Relaxed surfaces of BaSbIn (P4/nmm)

Miller indices refer to the conventional cell with roughly a = 4.8 Å, c = 10.1 Å. A slab's termination, or an adsorbate's site, needn't be the most stable one. Unless it was free, the lattice is the bulk crystal's, which may come from another functional.

A (110) slab (10 Ba, 10 In and 10 Sb atoms), relaxed in r2SCAN+rVV10 with the first 6 atoms held:
30
Lattice="6.9191 0 0 0 9.9619 0 0 0 29.6382" pbc="T T F"
Ba 3.46 1.742 14.819
Sb 0 1.762 14.819
In 0 4.513 14.819
In 3.46 5.449 14.819
Ba 0 8.22 14.819
Sb 3.46 8.2 14.819
Sb 0 1.846 7.786
Sb 3.46 8.116 7.786
Ba 3.46 1.736 7.92
Ba 0 8.226 7.92
In 0 4.46 8.611
In 3.46 5.502 8.611
Sb 3.46 1.725 11.345
Sb 0 8.237 11.345
Ba 0 1.701 11.372
Ba 3.46 8.261 11.372
In 3.46 4.483 11.571
In 0 5.479 11.571
In 3.46 4.483 18.067
In 0 5.479 18.067
Ba 0 1.701 18.266
Sb 3.46 1.725 18.293
Sb 0 8.237 18.293
Ba 3.46 8.261 18.266
In 0 4.46 21.027
In 3.46 5.502 21.027
Ba 3.46 1.736 21.719
Ba 0 8.226 21.719
Sb 0 1.846 21.852
Sb 3.46 8.116 21.852

A (211) slab (10 Ba, 10 In and 10 Sb atoms), relaxed in r2SCAN+rVV10 with the first 11 atoms held:
30
Lattice="10.9401 0 0 -4.376 10.1994 0 0 0 26.0114" pbc="T T F"
Ba 0.547 0.294 11.379
Ba 3.829 3.931 11.7
In 7.111 6.872 12.174
Sb 3.829 0.509 12.452
Sb 7.111 4.185 12.764
In -0.547 8.021 13.042
Ba 7.111 0.763 13.516
Ba -0.547 4.4 13.837
In 2.735 7.342 14.311
Sb 10.393 0.978 14.589
Sb 2.735 4.654 14.901
Sb 4.997 3.313 8.347
In 5.481 5.838 9.113
Sb -3.153 7.542 9.3
Ba 0.586 10.149 9.291
Ba 8.246 3.415 9.598
In -0.599 6.574 9.816
Sb 8.227 0.098 10.19
Sb 0.579 4.095 10.507
In 4.335 7.739 11.088
In 1.646 6.74 11.47
In 5.985 8.339 14.631
Ba 2.7 1.278 15.516
In -1.79 7.667 15.836
Ba 6.039 4.903 15.854
In 1.059 8.934 16.405
Sb 5.827 1.454 16.864
Sb -1.713 5.144 17.187
Ba 9.038 1.8 17.521
Ba 1.447 5.826 17.746

A (001) slab (4 Ba, 4 In and 4 Sb atoms), relaxed in r2SCAN+rVV10:
12
Lattice="4.8926 0 0 0 4.8926 0 0 0 32.2406" pbc="T T F"
Sb 3.669 3.669 7.923
Ba 1.223 1.223 7.952
In 3.669 3.669 10.676
In 1.223 1.223 11.628
Sb 1.223 1.223 14.373
Ba 3.669 3.669 14.371
Ba 1.223 1.223 17.87
Sb 3.669 3.669 17.868
In 3.669 3.669 20.613
In 1.223 1.223 21.565
Sb 1.223 1.223 24.318
Ba 3.669 3.669 24.289
